Relaxed structures from a DFT study of rutile TiO2 with 2 Al for Ti and 1 O vacancy in 8 formula units; lowest arrangement found, (101) film at -1% biaxial strain

They can include metastable forms, forms that only their symmetry keeps from distorting, and reference structures, such as a clean host or a free molecule. Many lattices were held, and may come from another functional. Learned potentials proposed many of the starting structures, and made any amorphous part.

A crystal, started in the rutile structure (2 Al, 15 O and 6 Ti atoms), relaxed in PBEsol while clamped as a (101) film:
23
Lattice="4.5986 4.5737 0.0685 4.4485 -4.4318 0.0369 -4.5856 -0.083 -5.9637" pbc="T T T"
O -1.477 -1.417 -5.923
O 1.255 -3.132 -5.764
O 3.04 -1.345 -5.8
Ti -0.176 -0.129 -5.843
Ti 4.396 -0.013 -5.816
Al 2.155 2.18 -4.637
O -0.914 0.865 -4.356
O 3.59 0.987 -4.405
O 0.941 3.603 -4.441
Al 2.186 -2.214 -4.316
O 0.817 -0.882 -4.348
O 1.287 -3.127 -2.966
Ti 0.29 0.323 -2.97
O 1.585 1.601 -2.979
O 3.102 -1.311 -2.939
Ti 4.424 0.002 -2.912
O 3.598 -3.573 -1.495
Ti 2.083 -2.342 -1.532
O 0.857 -0.822 -1.528
O 5.414 -0.812 -1.432
O 3.625 0.973 -1.433
Ti 2.198 2.2 -1.154
O 5.877 1.416 0.009

A crystal, started in the rutile structure (2 Al, 15 O and 6 Ti atoms), relaxed in r2SCAN+rVV10 while clamped as a (101) film:
23
Lattice="4.5768 4.5521 0.0703 4.4427 -4.4248 0.0365 -4.574 -0.0785 -5.9753" pbc="T T T"
O -1.475 -1.415 -5.94
Ti -0.172 -0.124 -5.854
O 1.257 -3.124 -5.781
O 3.03 -1.35 -5.795
Ti 4.381 -0.02 -5.823
Al 2.145 2.17 -4.642
O 0.809 -0.893 -4.356
O -0.925 0.856 -4.364
O 3.575 0.985 -4.41
O 0.938 3.588 -4.445
Al 2.178 -2.216 -4.325
O 1.288 -3.119 -2.976
Ti 0.28 0.311 -2.98
O 1.572 1.588 -2.99
O 3.091 -1.316 -2.949
Ti 4.419 0.002 -2.923
O 3.585 -3.577 -1.497
Ti 2.087 -2.333 -1.534
O 0.847 -0.829 -1.528
O 5.404 -0.815 -1.435
O 3.616 0.97 -1.437
Ti 2.195 2.196 -1.162
O 5.858 1.403 0.023

A crystal, started in the rutile structure (2 Al, 15 O and 6 Ti atoms), relaxed in LDA while clamped as a (101) film:
23
Lattice="4.5474 4.5218 0.0647 4.4158 -4.3959 0.0363 -4.5453 -0.0754 -5.9196" pbc="T T T"
O 3.011 -1.338 -5.752
Ti -0.165 -0.116 -5.807
Ti 4.355 -0.018 -5.78
O 1.242 -3.11 -5.719
Al 2.132 2.157 -4.604
O 3.553 0.976 -4.372
O 0.927 3.564 -4.408
Al 2.164 -2.2 -4.285
O 0.806 -0.883 -4.318
O -0.916 0.854 -4.325
Ti 0.279 0.313 -2.951
O 1.566 1.581 -2.958
O 1.276 -3.103 -2.943
O 3.073 -1.305 -2.916
Ti 4.397 0.009 -2.898
O 3.566 -3.549 -1.482
Ti 2.084 -2.307 -1.518
O 0.845 -0.821 -1.517
O 5.367 -0.813 -1.424
O 3.59 0.96 -1.423
Ti 2.173 2.174 -1.15
O 3.078 -1.329 0.022
O 5.815 1.387 0.009
